Relaxed surfaces of ZnPd6In7Rh2 (P4/mmm)

Miller indices refer to the conventional cell with roughly a = 3.2 Å, c = 26.0 Å. A slab's termination, or an adsorbate's site, needn't be the most stable one. Unless it was free, the lattice is the bulk crystal's, which may come from another functional.

A (108) slab (35 In, 30 Pd, 10 Rh and 5 Zn atoms), relaxed in r2SCAN+rVV10:
80
Lattice="3.1995 0 0 0 36.3612 0 0 0 23.6956" pbc="T T F"
In 0 6.83 7.036
In 0 20.359 6.988
In 0 25.061 7.003
In 0 2.133 7.137
In 0 11.492 7.17
In 0 15.914 7.156
Pd 1.6 22.704 7.203
In 0 29.674 7.239
Pd 1.6 4.485 7.278
Pd 1.6 9.149 7.373
Rh 1.6 18.154 7.442
Pd 1.6 27.36 7.397
Rh 1.6 13.693 7.511
Pd 1.6 36.159 7.516
Zn 0 33.999 7.552
Pd 1.6 31.899 7.695
In 0 22.826 9.389
In 0 4.574 9.46
In 0 9.161 9.546
Pd 1.6 20.54 9.499
Pd 1.6 25.111 9.517
Pd 1.6 6.866 9.575
Rh 1.6 11.399 9.604
In 0 13.681 9.634
Rh 1.6 15.949 9.645
In 0 18.206 9.567
In 0 27.412 9.584
In 0 -0.002 9.666
Pd 1.6 2.314 9.702
Zn 0 31.806 9.7
Pd 1.6 33.996 9.667
Pd 1.6 29.665 9.755
Pd 1.6 22.873 11.718
Pd 1.6 4.627 11.809
In 0 6.911 11.84
Rh 1.6 9.168 11.81
In 0 11.424 11.848
In 0 20.549 11.756
In 0 25.171 11.786
Zn 0 29.605 11.848
Pd 1.6 31.743 11.784
In 0 2.299 11.94
Rh 1.6 13.68 11.886
In 0 15.937 11.856
Pd 1.6 18.221 11.887
Pd 1.6 27.466 11.911
In 0 34.038 11.909
Pd 1.6 36.336 11.978
Pd 1.6 29.544 13.94
Pd 1.6 20.534 13.993
In 0 22.851 14.03
Pd 1.6 25.213 14.029
Zn 0 27.403 13.995
In 0 4.642 14.129
Rh 1.6 6.899 14.051
In 0 9.167 14.062
Rh 1.6 11.449 14.091
In 0 13.687 14.15
Pd 1.6 15.982 14.121
In 0 31.797 14.111
Pd 1.6 2.308 14.197
In 0 18.274 14.235
Pd 1.6 34.099 14.178
In 0 0.022 14.307
Pd 1.6 27.311 16
Zn 0 25.21 16.144
Rh 1.6 9.155 16.184
Pd 1.6 23.051 16.18
Rh 1.6 4.694 16.254
Pd 1.6 13.7 16.322
Pd 1.6 31.849 16.299
Pd 1.6 18.363 16.418
Pd 1.6 0.144 16.493
In 0 6.934 16.54
In 0 11.357 16.526
In 0 29.535 16.457
In 0 20.715 16.559
In 0 2.489 16.707
In 0 16.018 16.66
In 0 34.148 16.692

A (110) slab (35 In, 30 Pd, 10 Rh and 5 Zn atoms), relaxed in r2SCAN+rVV10:
80
Lattice="4.5247 0 0 0 25.8263 0 0 0 23.3894" pbc="T T F"
In 0 3.068 6.985
In 0 6.43 6.982
In 0 9.769 6.965
In 0 12.913 6.991
In 0 16.058 6.965
In 0 19.396 6.982
In 0 22.758 6.985
Zn 0 0 7.305
Pd 2.262 4.755 7.259
Pd 2.262 8.11 7.252
Rh 2.262 11.324 7.321
Rh 2.262 14.502 7.321
Pd 2.262 17.717 7.252
Pd 2.262 21.071 7.259
Pd 2.262 1.455 7.376
Pd 2.262 24.371 7.376
In 2.262 3.132 9.444
Pd 0 4.752 9.439
In 2.262 6.43 9.392
In 2.262 9.728 9.42
In 2.262 16.098 9.42
In 2.262 19.396 9.392
Pd 0 21.074 9.439
In 2.262 22.694 9.444
Zn 2.262 0 9.5
Pd 0 1.47 9.511
Pd 0 8.105 9.455
Rh 0 11.319 9.473
In 2.262 12.913 9.451
Rh 0 14.507 9.473
Pd 0 17.721 9.455
Pd 0 24.357 9.511
Zn 0 0 11.695
Pd 2.262 1.442 11.695
In 0 3.132 11.695
Pd 2.262 4.798 11.695
In 0 6.423 11.695
Pd 2.262 8.097 11.695
In 0 9.735 11.695
Rh 2.262 11.313 11.695
In 0 12.913 11.695
Rh 2.262 14.514 11.695
In 0 16.091 11.695
Pd 2.262 17.729 11.695
In 0 19.404 11.695
Pd 2.262 21.028 11.695
In 0 22.695 11.695
Pd 2.262 24.384 11.695
Zn 2.262 0 13.89
Pd 0 1.47 13.878
In 2.262 3.132 13.946
Pd 0 8.105 13.935
Rh 0 11.319 13.917
In 2.262 12.913 13.939
Rh 0 14.507 13.917
Pd 0 17.721 13.935
In 2.262 22.694 13.946
Pd 0 24.357 13.878
Pd 0 4.752 13.951
In 2.262 6.43 13.998
In 2.262 9.728 13.969
In 2.262 16.098 13.969
In 2.262 19.396 13.998
Pd 0 21.074 13.951
Pd 2.262 1.455 16.014
Pd 2.262 24.371 16.014
Zn 0 0 16.084
Pd 2.262 4.755 16.13
Pd 2.262 8.11 16.138
Rh 2.262 11.324 16.068
Rh 2.262 14.502 16.068
Pd 2.262 17.717 16.138
Pd 2.262 21.071 16.13
In 0 3.068 16.404
In 0 6.43 16.407
In 0 9.769 16.424
In 0 12.913 16.398
In 0 16.058 16.424
In 0 19.396 16.407
In 0 22.758 16.404

A (111) slab (35 In, 30 Pd, 10 Rh and 5 Zn atoms), relaxed in r2SCAN+rVV10 with the first 30 atoms held:
80
Lattice="4.5247 0 0 2.2624 25.9252 0 0 0 25.4616" pbc="T T F"
In 2.262 9.077 10.68
Rh 4.525 10.681 10.821
In 2.262 12.272 10.96
Rh 4.525 13.863 11.099
In 2.262 15.466 11.24
Pd 4.525 17.097 11.383
In 2.262 18.783 11.53
Pd 4.525 20.461 11.677
In 2.262 22.1 11.821
Pd 4.525 23.716 11.963
Zn 2.262 25.136 12.087
Pd 2.262 0.63 12.211
In 4.525 2.246 12.353
Pd 2.262 3.885 12.496
In 4.525 5.563 12.643
Pd 2.262 7.248 12.791
In 4.525 8.879 12.934
Rh 2.262 10.483 13.074
In 4.525 12.074 13.214
Rh 2.262 13.665 13.353
In 4.525 15.269 13.494
Pd 2.262 16.9 13.637
In 4.525 18.586 13.784
Pd 2.262 20.264 13.931
In 4.525 21.902 14.075
Pd 2.262 23.518 14.216
Zn 4.525 24.938 14.341
Pd 4.525 0.433 14.465
In 2.262 2.048 14.607
Pd 4.525 3.687 14.75
In 2.262 22.554 7.17
Pd 4.525 21.098 7.407
In 4.525 2.696 7.633
Pd 4.525 24.122 7.684
Zn 2.262 25.56 7.671
Pd 2.262 1.066 7.866
In 4.525 6.014 7.956
Pd 2.262 4.337 8.069
In 4.525 9.334 8.242
Pd 2.262 7.649 8.382
In 4.525 12.474 8.518
Rh 2.262 10.851 8.715
In 4.525 15.602 8.785
Rh 2.262 14.042 8.991
In 4.525 18.88 8.982
Pd 2.262 17.234 9.24
Pd 2.262 20.516 9.347
In 4.525 22.273 9.672
Pd 2.262 23.914 9.762
Zn 4.525 25.367 9.901
Pd 4.525 0.87 10.002
In 2.262 2.511 10.093
Pd 4.525 4.102 10.27
In 2.262 5.778 10.367
Pd 4.525 7.448 10.571
In 2.262 5.362 14.914
Pd 4.525 7.057 15.006
In 2.262 8.68 15.183
Rh 4.525 10.276 15.277
In 2.262 11.861 15.44
Rh 4.525 13.463 15.548
In 2.262 15.041 15.713
Pd 4.525 16.695 15.807
In 2.262 18.476 16.128
Pd 4.525 20.139 16.198
Pd 4.525 23.338 16.338
Pd 2.262 0.297 16.605
In 2.262 21.723 16.617
Zn 2.262 24.766 16.556
Pd 2.262 3.52 16.907
In 4.525 1.851 17.101
Pd 2.262 6.864 17.187
In 4.525 5.176 17.31
Rh 2.262 10.074 17.416
In 4.525 8.497 17.63
Rh 2.262 13.253 17.681
In 4.525 11.635 17.873
Pd 2.262 16.406 17.959
In 4.525 14.74 18.17
In 4.525 18.079 18.267

A (112) slab (35 In, 30 Pd, 10 Rh and 5 Zn atoms), relaxed in r2SCAN+rVV10:
80
Lattice="4.5247 0 0 0 26.2197 0 0 0 25.5096" pbc="T T F"
In 0 6.386 7.238
In 0 9.659 7.596
In 2.262 22.924 7.635
Pd 2.262 8.017 7.679
Pd 0 21.442 7.705
In 0 12.691 8.113
Rh 2.262 11.08 8.211
Pd 0 24.418 8.319
Zn 2.262 25.863 8.484
In 2.262 2.645 8.615
In 0 15.763 8.558
Rh 2.262 14.19 8.685
Pd 0 1.042 8.818
In 0 19.027 8.956
Pd 0 4.182 9.118
Pd 2.262 17.325 9.105
In 2.262 5.836 9.346
Pd 2.262 20.622 9.495
Pd 0 7.573 9.833
In 2.262 9.161 10.059
In 0 22.368 10.087
Rh 0 10.716 10.334
Pd 2.262 24.044 10.379
In 2.262 12.297 10.551
Zn 0 25.469 10.629
Rh 0 13.873 10.809
Pd 2.262 0.74 10.928
In 2.262 15.439 11.015
In 0 2.331 11.184
Pd 0 17.089 11.229
Pd 2.262 3.905 11.36
In 2.262 18.704 11.489
In 0 5.519 11.66
Pd 0 20.223 11.783
Pd 2.262 7.141 12.012
In 2.262 21.886 12.099
In 0 8.772 12.29
Rh 2.262 10.358 12.51
Pd 0 23.635 12.497
In 0 11.939 12.755
Zn 2.262 25.048 12.755
Pd 0 0.242 13.012
Rh 2.262 13.519 13
In 0 15.106 13.22
In 2.262 1.992 13.411
Pd 2.262 16.736 13.497
Pd 0 3.654 13.726
In 0 18.359 13.85
In 2.262 5.173 14.02
Pd 2.262 19.972 14.15
Pd 0 6.788 14.281
In 0 21.546 14.326
In 2.262 8.438 14.495
Pd 2.262 23.137 14.582
Rh 0 10.004 14.7
Zn 0 24.628 14.88
In 2.262 11.58 14.959
Pd 2.262 26.053 15.13
Rh 0 13.161 15.175
In 0 1.509 15.422
In 2.262 14.717 15.451
Pd 0 16.304 15.676
Pd 2.262 3.255 16.015
In 2.262 18.041 16.164
Pd 2.262 6.552 16.404
Pd 0 19.696 16.392
In 0 4.85 16.554
Pd 0 22.835 16.691
Rh 2.262 9.687 16.825
In 2.262 21.232 16.895
In 0 8.114 16.951
Zn 2.262 24.234 17.025
Pd 0 25.679 17.191
Rh 2.262 12.797 17.298
In 0 11.186 17.396
Pd 0 2.435 17.805
Pd 2.262 15.86 17.83
In 2.262 0.953 17.874
In 0 14.219 17.913
In 0 17.491 18.272

A (110) slab (28 In, 24 Pd, 8 Rh and 4 Zn atoms), relaxed in RPBE:
64
Lattice="4.6421 0 0 0 26.4618 0 0 0 21.3032" pbc="T T F"
In 2.321 3.175 6.981
In 2.321 6.643 6.961
In 2.321 10.049 6.964
In 2.321 13.231 6.986
In 2.321 16.413 6.964
In 2.321 19.818 6.961
In 2.321 23.287 6.981
Pd 0 4.923 7.268
Pd 0 8.364 7.251
Rh 0 11.621 7.307
Rh 0 14.841 7.307
Pd 0 18.098 7.251
Pd 0 21.539 7.268
Zn 2.321 0 7.352
Pd 0 1.512 7.353
Pd 0 24.95 7.353
Zn 0 0 9.496
In 0 3.236 9.469
Pd 2.321 4.927 9.54
In 0 6.634 9.45
Pd 2.321 8.347 9.542
In 0 10.016 9.475
Rh 2.321 11.613 9.534
In 0 13.231 9.498
Rh 2.321 14.849 9.534
In 0 16.446 9.475
Pd 2.321 18.115 9.542
In 0 19.828 9.45
Pd 2.321 21.535 9.54
In 0 23.226 9.469
Pd 2.321 1.508 9.603
Pd 2.321 24.954 9.603
Pd 0 1.508 11.7
Pd 0 24.954 11.7
Zn 2.321 0 11.807
In 2.321 3.236 11.834
Pd 0 4.927 11.764
Pd 0 8.347 11.761
In 2.321 10.016 11.828
Rh 0 11.613 11.769
In 2.321 13.231 11.805
Rh 0 14.849 11.769
In 2.321 16.446 11.828
Pd 0 18.115 11.761
Pd 0 21.535 11.764
In 2.321 23.226 11.834
In 2.321 6.634 11.853
In 2.321 19.828 11.853
Pd 2.321 1.512 13.95
Pd 2.321 24.95 13.95
Zn 0 0 13.951
Pd 2.321 4.923 14.036
Rh 2.321 11.621 13.996
Rh 2.321 14.841 13.996
Pd 2.321 21.539 14.036
Pd 2.321 8.364 14.052
Pd 2.321 18.098 14.052
In 0 3.175 14.323
In 0 6.643 14.343
In 0 10.049 14.339
In 0 13.231 14.318
In 0 16.413 14.339
In 0 19.818 14.343
In 0 23.287 14.323

A (110) slab with H added as an adsorbate (1 H, 56 In, 48 Pd, 16 Rh and 8 Zn atoms), relaxed in RPBE with the first 64 atoms held:
129
Lattice="9.2843 0 0 0 26.4618 0 0 0 21.3032" pbc="T T F"
In 2.321 3.175 5.731
In 6.963 3.175 5.731
In 2.321 6.643 5.711
In 6.963 6.643 5.711
In 2.321 10.049 5.714
In 6.963 10.049 5.714
In 2.321 13.231 5.736
In 6.963 13.231 5.736
In 2.321 16.413 5.714
In 6.963 16.413 5.714
In 2.321 19.818 5.711
In 6.963 19.818 5.711
In 2.321 23.287 5.731
In 6.963 23.287 5.731
Pd 0 4.923 6.018
Pd 4.642 4.923 6.018
Pd 0 8.364 6.001
Pd 4.642 8.364 6.001
Pd 0 18.098 6.001
Pd 4.642 18.098 6.001
Pd 0 21.539 6.018
Pd 4.642 21.539 6.018
Zn 2.321 0 6.102
Zn 6.963 0 6.102
Pd 0 1.512 6.103
Pd 4.642 1.512 6.103
Rh 0 11.621 6.057
Rh 4.642 11.621 6.057
Rh 0 14.841 6.057
Rh 4.642 14.841 6.057
Pd 0 24.95 6.103
Pd 4.642 24.95 6.103
Zn 0 0 8.246
Zn 4.642 0 8.246
In 0 3.236 8.219
In 4.642 3.236 8.219
In 0 6.634 8.2
In 4.642 6.634 8.2
In 0 10.016 8.225
In 4.642 10.016 8.225
In 0 13.231 8.248
In 4.642 13.231 8.248
In 0 16.446 8.225
In 4.642 16.446 8.225
In 0 19.828 8.2
In 4.642 19.828 8.2
In 0 23.226 8.219
In 4.642 23.226 8.219
Pd 2.321 4.927 8.29
Pd 6.963 4.927 8.29
Pd 2.321 8.347 8.292
Pd 6.963 8.347 8.292
Rh 2.321 11.613 8.284
Rh 6.963 11.613 8.284
Rh 2.321 14.849 8.284
Rh 6.963 14.849 8.284
Pd 2.321 18.115 8.292
Pd 6.963 18.115 8.292
Pd 2.321 21.535 8.29
Pd 6.963 21.535 8.29
Pd 2.321 1.508 8.353
Pd 6.963 1.508 8.353
Pd 2.321 24.954 8.353
Pd 6.963 24.954 8.353
Zn 2.321 0 10.55
Pd 4.645 1.511 10.455
Pd 9.282 1.511 10.455
Pd 0.003 4.93 10.492
Pd 4.64 4.93 10.492
Pd 0.012 8.345 10.506
Pd 4.63 8.345 10.506
Rh 0.004 11.609 10.512
Rh 4.639 11.609 10.512
In 2.321 13.231 10.543
Rh 0.004 14.853 10.512
Rh 4.639 14.853 10.512
Pd 0.012 18.116 10.506
Pd 4.63 18.116 10.506
Pd 0.003 21.532 10.492
Pd 4.64 21.532 10.492
Pd 4.645 24.951 10.455
Pd 9.282 24.951 10.455
Zn 6.963 0 10.552
In 2.321 3.24 10.586
In 6.963 3.248 10.589
In 2.321 6.626 10.621
In 6.963 6.624 10.609
In 2.321 10.032 10.608
In 6.963 9.997 10.573
In 6.963 13.231 10.55
In 2.321 16.429 10.608
In 6.963 16.465 10.573
In 2.321 19.836 10.621
In 6.963 19.838 10.609
In 2.321 23.222 10.586
In 6.963 23.214 10.589
Zn 0.002 0 12.714
Zn 4.641 0 12.714
Pd 2.321 1.507 12.698
Pd 6.963 1.512 12.697
Rh 6.963 11.589 12.732
Rh 6.963 14.873 12.732
Pd 6.963 24.949 12.697
Pd 2.321 24.955 12.698
Pd 2.321 4.898 12.811
Pd 6.963 4.928 12.813
Pd 6.963 8.34 12.808
Pd 2.321 8.373 12.819
Rh 2.321 11.74 12.814
Rh 2.321 14.722 12.814
Pd 2.321 18.089 12.819
Pd 6.963 18.122 12.808
Pd 6.963 21.533 12.813
Pd 2.321 21.564 12.811
In 4.73 13.231 13.03
In 9.197 13.231 13.03
In 4.644 3.182 13.071
In 9.282 3.182 13.071
In 0.007 6.619 13.105
In 4.635 6.619 13.105
In 0.007 10.038 13.099
In 4.635 10.038 13.099
In 0.007 16.424 13.099
In 4.635 16.424 13.099
In 0.007 19.843 13.105
In 4.635 19.843 13.105
In 4.644 23.28 13.071
In 9.282 23.28 13.071
H 2.321 13.231 13.842

A (110) slab with H added as an adsorbate (1 H, 56 In, 48 Pd, 16 Rh and 8 Zn atoms), relaxed in RPBE with the first 64 atoms held:
129
Lattice="9.2843 0 0 0 26.4618 0 0 0 21.3032" pbc="T T F"
In 2.321 3.175 5.731
In 6.963 3.175 5.731
In 2.321 6.643 5.711
In 6.963 6.643 5.711
In 2.321 10.049 5.714
In 6.963 10.049 5.714
In 2.321 13.231 5.736
In 6.963 13.231 5.736
In 2.321 16.413 5.714
In 6.963 16.413 5.714
In 2.321 19.818 5.711
In 6.963 19.818 5.711
In 2.321 23.287 5.731
In 6.963 23.287 5.731
Pd 0 4.923 6.018
Pd 4.642 4.923 6.018
Pd 0 8.364 6.001
Pd 4.642 8.364 6.001
Pd 0 18.098 6.001
Pd 4.642 18.098 6.001
Pd 0 21.539 6.018
Pd 4.642 21.539 6.018
Zn 2.321 0 6.102
Zn 6.963 0 6.102
Pd 0 1.512 6.103
Pd 4.642 1.512 6.103
Rh 0 11.621 6.057
Rh 4.642 11.621 6.057
Rh 0 14.841 6.057
Rh 4.642 14.841 6.057
Pd 0 24.95 6.103
Pd 4.642 24.95 6.103
Zn 0 0 8.246
Zn 4.642 0 8.246
In 0 3.236 8.219
In 4.642 3.236 8.219
In 0 6.634 8.2
In 4.642 6.634 8.2
In 0 10.016 8.225
In 4.642 10.016 8.225
In 0 13.231 8.248
In 4.642 13.231 8.248
In 0 16.446 8.225
In 4.642 16.446 8.225
In 0 19.828 8.2
In 4.642 19.828 8.2
In 0 23.226 8.219
In 4.642 23.226 8.219
Pd 2.321 4.927 8.29
Pd 6.963 4.927 8.29
Pd 2.321 8.347 8.292
Pd 6.963 8.347 8.292
Rh 2.321 11.613 8.284
Rh 6.963 11.613 8.284
Rh 2.321 14.849 8.284
Rh 6.963 14.849 8.284
Pd 2.321 18.115 8.292
Pd 6.963 18.115 8.292
Pd 2.321 21.535 8.29
Pd 6.963 21.535 8.29
Pd 2.321 1.508 8.353
Pd 6.963 1.508 8.353
Pd 2.321 24.954 8.353
Pd 6.963 24.954 8.353
Pd 0.003 1.511 10.454
Pd 4.647 1.511 10.453
Pd 0.004 4.923 10.495
Pd 4.644 4.924 10.494
Pd 0.002 8.341 10.504
Pd 4.646 8.341 10.505
Rh 0.003 11.616 10.519
Rh 4.644 11.615 10.519
Rh 0.033 14.851 10.512
Rh 4.617 14.852 10.51
Pd 0.007 18.119 10.517
Pd 4.642 18.117 10.517
Pd 0.002 21.532 10.488
Pd 4.648 21.535 10.488
Pd 0.004 24.952 10.455
Pd 4.646 24.951 10.455
Zn 2.325 0 10.551
Zn 6.967 0.001 10.552
In 2.325 3.241 10.59
In 6.966 3.242 10.589
In 2.324 6.619 10.609
In 6.966 6.616 10.609
In 2.323 10.004 10.58
In 6.966 10.008 10.58
In 2.324 13.217 10.562
In 6.966 13.234 10.552
In 2.324 16.464 10.583
In 6.967 16.454 10.574
In 2.325 19.848 10.611
In 6.966 19.84 10.612
In 2.324 23.219 10.588
In 6.968 23.218 10.588
Zn 0.007 0.002 12.712
Zn 4.649 0.002 12.711
Pd 2.329 1.508 12.701
Pd 6.97 1.511 12.701
Rh 2.324 11.595 12.748
Rh 6.968 11.621 12.747
Rh 6.968 14.848 12.724
Pd 2.328 24.951 12.699
Pd 6.97 24.952 12.699
Pd 2.329 4.918 12.812
Pd 6.971 4.913 12.815
Pd 2.327 8.344 12.806
Pd 6.969 8.336 12.801
Rh 2.326 14.828 12.834
Pd 2.326 18.136 12.802
Pd 6.969 18.116 12.811
Pd 6.97 21.544 12.812
Pd 2.328 21.553 12.816
In 0.007 3.176 13.077
In 4.649 3.176 13.078
In 0.007 6.611 13.107
In 4.647 6.611 13.107
In 4.655 10.024 13.086
In 9.28 10.023 13.086
In 4.654 13.241 13.053
In 9.281 13.24 13.051
In 0.002 16.418 13.085
In 4.65 16.418 13.086
In 0.003 19.856 13.113
In 4.65 19.856 13.114
In 0.005 23.286 13.073
In 4.649 23.286 13.072
H 2.332 14.736 14.428

A (110) slab with H added as an adsorbate (1 H, 56 In, 48 Pd, 16 Rh and 8 Zn atoms), relaxed in RPBE with the first 64 atoms held:
129
Lattice="9.2843 0 0 0 26.4618 0 0 0 21.3032" pbc="T T F"
In 2.321 3.175 5.731
In 6.963 3.175 5.731
In 2.321 6.643 5.711
In 6.963 6.643 5.711
In 2.321 10.049 5.714
In 6.963 10.049 5.714
In 2.321 13.231 5.736
In 6.963 13.231 5.736
In 2.321 16.413 5.714
In 6.963 16.413 5.714
In 2.321 19.818 5.711
In 6.963 19.818 5.711
In 2.321 23.287 5.731
In 6.963 23.287 5.731
Pd 0 4.923 6.018
Pd 4.642 4.923 6.018
Pd 0 8.364 6.001
Pd 4.642 8.364 6.001
Pd 0 18.098 6.001
Pd 4.642 18.098 6.001
Pd 0 21.539 6.018
Pd 4.642 21.539 6.018
Zn 2.321 0 6.102
Zn 6.963 0 6.102
Pd 0 1.512 6.103
Pd 4.642 1.512 6.103
Rh 0 11.621 6.057
Rh 4.642 11.621 6.057
Rh 0 14.841 6.057
Rh 4.642 14.841 6.057
Pd 0 24.95 6.103
Pd 4.642 24.95 6.103
Zn 0 0 8.246
Zn 4.642 0 8.246
In 0 3.236 8.219
In 4.642 3.236 8.219
In 0 6.634 8.2
In 4.642 6.634 8.2
In 0 10.016 8.225
In 4.642 10.016 8.225
In 0 13.231 8.248
In 4.642 13.231 8.248
In 0 16.446 8.225
In 4.642 16.446 8.225
In 0 19.828 8.2
In 4.642 19.828 8.2
In 0 23.226 8.219
In 4.642 23.226 8.219
Pd 2.321 4.927 8.29
Pd 6.963 4.927 8.29
Pd 2.321 8.347 8.292
Pd 6.963 8.347 8.292
Rh 2.321 11.613 8.284
Rh 6.963 11.613 8.284
Rh 2.321 14.849 8.284
Rh 6.963 14.849 8.284
Pd 2.321 18.115 8.292
Pd 6.963 18.115 8.292
Pd 2.321 21.535 8.29
Pd 6.963 21.535 8.29
Pd 2.321 1.508 8.353
Pd 6.963 1.508 8.353
Pd 2.321 24.954 8.353
Pd 6.963 24.954 8.353
Zn 2.319 0 10.542
Zn 6.969 0 10.548
Pd 4.64 1.506 10.462
Pd 9.28 1.508 10.454
Pd 0.008 4.931 10.49
Pd 4.638 4.949 10.481
Pd 0.008 8.348 10.508
Pd 4.642 8.346 10.509
Rh 0.002 11.613 10.514
Rh 4.645 11.613 10.514
Rh 0.002 14.849 10.514
Rh 4.645 14.848 10.514
Pd 0.008 18.114 10.508
Pd 4.642 18.115 10.509
Pd 0.01 21.53 10.49
Pd 4.639 21.515 10.481
Pd 4.639 24.955 10.462
Pd 9.28 24.954 10.454
In 2.326 3.226 10.608
In 6.96 3.257 10.586
In 2.32 6.619 10.621
In 6.97 6.629 10.605
In 2.324 10.016 10.582
In 6.966 10.01 10.581
In 2.323 13.231 10.557
In 6.965 13.231 10.562
In 2.324 16.446 10.582
In 6.966 16.452 10.581
In 2.322 19.843 10.621
In 6.97 19.833 10.604
In 2.326 23.236 10.608
In 6.961 23.205 10.587
Zn 4.732 0 12.705
Zn 9.275 0 12.719
Pd 7.007 1.518 12.69
Rh 6.967 11.613 12.749
Rh 6.968 14.849 12.749
Pd 7.008 24.944 12.69
Pd 2.389 1.467 12.753
Pd 2.331 4.897 12.823
Pd 6.972 4.948 12.81
Pd 6.968 8.345 12.806
Pd 2.325 8.363 12.806
Rh 2.326 11.627 12.751
Rh 2.326 14.834 12.75
Pd 2.326 18.1 12.806
Pd 6.969 18.117 12.806
Pd 6.971 21.514 12.81
Pd 2.331 21.566 12.823
Pd 2.389 24.996 12.753
In 0.011 3.195 13.057
In 4.681 3.193 13.067
In 0.017 6.621 13.106
In 4.641 6.62 13.103
In 0.005 10.035 13.09
In 4.646 10.034 13.09
In 0.003 13.231 13.073
In 4.648 13.231 13.072
In 0.006 16.427 13.091
In 4.647 16.428 13.09
In 0.018 19.841 13.105
In 4.641 19.842 13.103
In 0.011 23.267 13.058
In 4.681 23.27 13.067
H 1.88 0.001 13.684

A (108) slab (28 In, 24 Pd, 8 Rh and 4 Zn atoms), relaxed in RPBE with the first 32 atoms held:
64
Lattice="3.2825 0 0 0 37.2802 0 0 0 21.5953" pbc="T T F"
Pd 1.641 2.263 9.53
Pd 1.641 34.852 9.5
In 0 37.19 9.507
In 0 4.65 9.588
In 0 14.016 9.633
Rh 1.641 16.325 9.612
In 0 18.642 9.6
Pd 1.641 20.986 9.613
Zn 0 32.656 9.633
Pd 1.641 7.046 9.652
In 0 9.389 9.666
Rh 1.641 11.707 9.653
In 0 23.381 9.678
Pd 1.641 25.769 9.735
In 0 28.122 9.758
Pd 1.641 30.46 9.765
Pd 1.641 32.54 11.83
In 0 34.877 11.837
In 0 2.338 11.918
Rh 1.641 14.013 11.942
In 0 16.33 11.93
Pd 1.641 18.674 11.943
Pd 1.641 37.231 11.86
Pd 1.641 4.733 11.982
In 0 7.077 11.996
Rh 1.641 9.395 11.983
In 0 11.704 11.963
In 0 21.069 12.008
Zn 0 30.344 11.963
Pd 1.641 23.457 12.065
In 0 25.81 12.088
Pd 1.641 28.147 12.095
In 0 2.225 6.985
In 0 7.027 7.063
In 0 16.307 7.114
In 0 20.871 7.064
In 0 11.785 7.176
In 0 25.665 7.168
In 0 30.373 7.212
Pd 1.641 4.637 7.347
Zn 0 34.823 7.336
Pd 1.641 37.08 7.299
Pd 1.641 9.397 7.421
Rh 1.641 18.601 7.437
Pd 1.641 23.264 7.432
Rh 1.641 14.034 7.459
Pd 1.641 28.026 7.505
Pd 1.641 32.664 7.564
Pd 1.641 30.335 14.032
Rh 1.641 11.685 14.136
Pd 1.641 34.974 14.09
Pd 1.641 2.455 14.163
Rh 1.641 7.118 14.159
Pd 1.641 16.322 14.174
Pd 1.641 21.083 14.248
Pd 1.641 25.919 14.296
Zn 0 28.177 14.259
In 0 0.054 14.427
In 0 13.935 14.419
In 0 32.627 14.383
In 0 4.848 14.531
In 0 9.412 14.481
In 0 18.693 14.532
In 0 23.495 14.61

A (108) slab (28 In, 24 Pd, 8 Rh and 4 Zn atoms), relaxed in RPBE with the first 32 atoms held:
64
Lattice="3.2825 0 0 0 37.2802 0 0 0 21.5953" pbc="T T F"
In 0 2.225 5.735
In 0 7.027 5.813
In 0 20.871 5.814
In 0 11.785 5.926
In 0 16.307 5.864
In 0 25.665 5.918
In 0 30.373 5.962
Pd 1.641 37.08 6.049
Pd 1.641 4.637 6.097
Zn 0 34.823 6.086
Pd 1.641 9.397 6.171
Rh 1.641 14.034 6.209
Rh 1.641 18.601 6.187
Pd 1.641 23.264 6.182
Pd 1.641 28.026 6.255
Pd 1.641 32.664 6.314
Pd 1.641 34.852 8.25
Pd 1.641 2.263 8.28
In 0 4.65 8.338
In 0 18.642 8.35
In 0 37.19 8.257
Pd 1.641 7.046 8.402
In 0 9.389 8.416
Rh 1.641 11.707 8.403
In 0 14.016 8.383
Rh 1.641 16.325 8.362
Pd 1.641 20.986 8.363
In 0 23.381 8.428
Zn 0 32.656 8.383
Pd 1.641 25.769 8.485
In 0 28.122 8.508
Pd 1.641 30.46 8.515
Pd 1.641 32.628 10.497
Pd 1.641 37.272 10.527
Pd 1.641 4.691 10.648
Pd 1.641 18.692 10.636
In 0 34.93 10.641
In 0 2.337 10.693
In 0 7.074 10.723
Rh 1.641 9.381 10.668
In 0 11.707 10.664
Rh 1.641 14.044 10.656
In 0 16.326 10.657
Pd 1.641 23.361 10.703
Zn 0 30.435 10.653
In 0 21.031 10.79
In 0 25.733 10.82
Pd 1.641 28.14 10.792
Pd 1.641 30.357 12.711
Rh 1.641 11.69 12.833
Pd 1.641 2.475 12.937
Rh 1.641 7.126 12.879
Pd 1.641 16.332 12.9
Zn 0 28.195 12.937
Pd 1.641 35 12.883
Pd 1.641 21.091 13.032
Pd 1.641 25.93 13.014
In 0 13.936 13.135
In 0 32.638 13.11
In 0 0.077 13.196
In 0 9.422 13.189
In 0 4.862 13.259
In 0 18.694 13.283
In 0 23.499 13.342
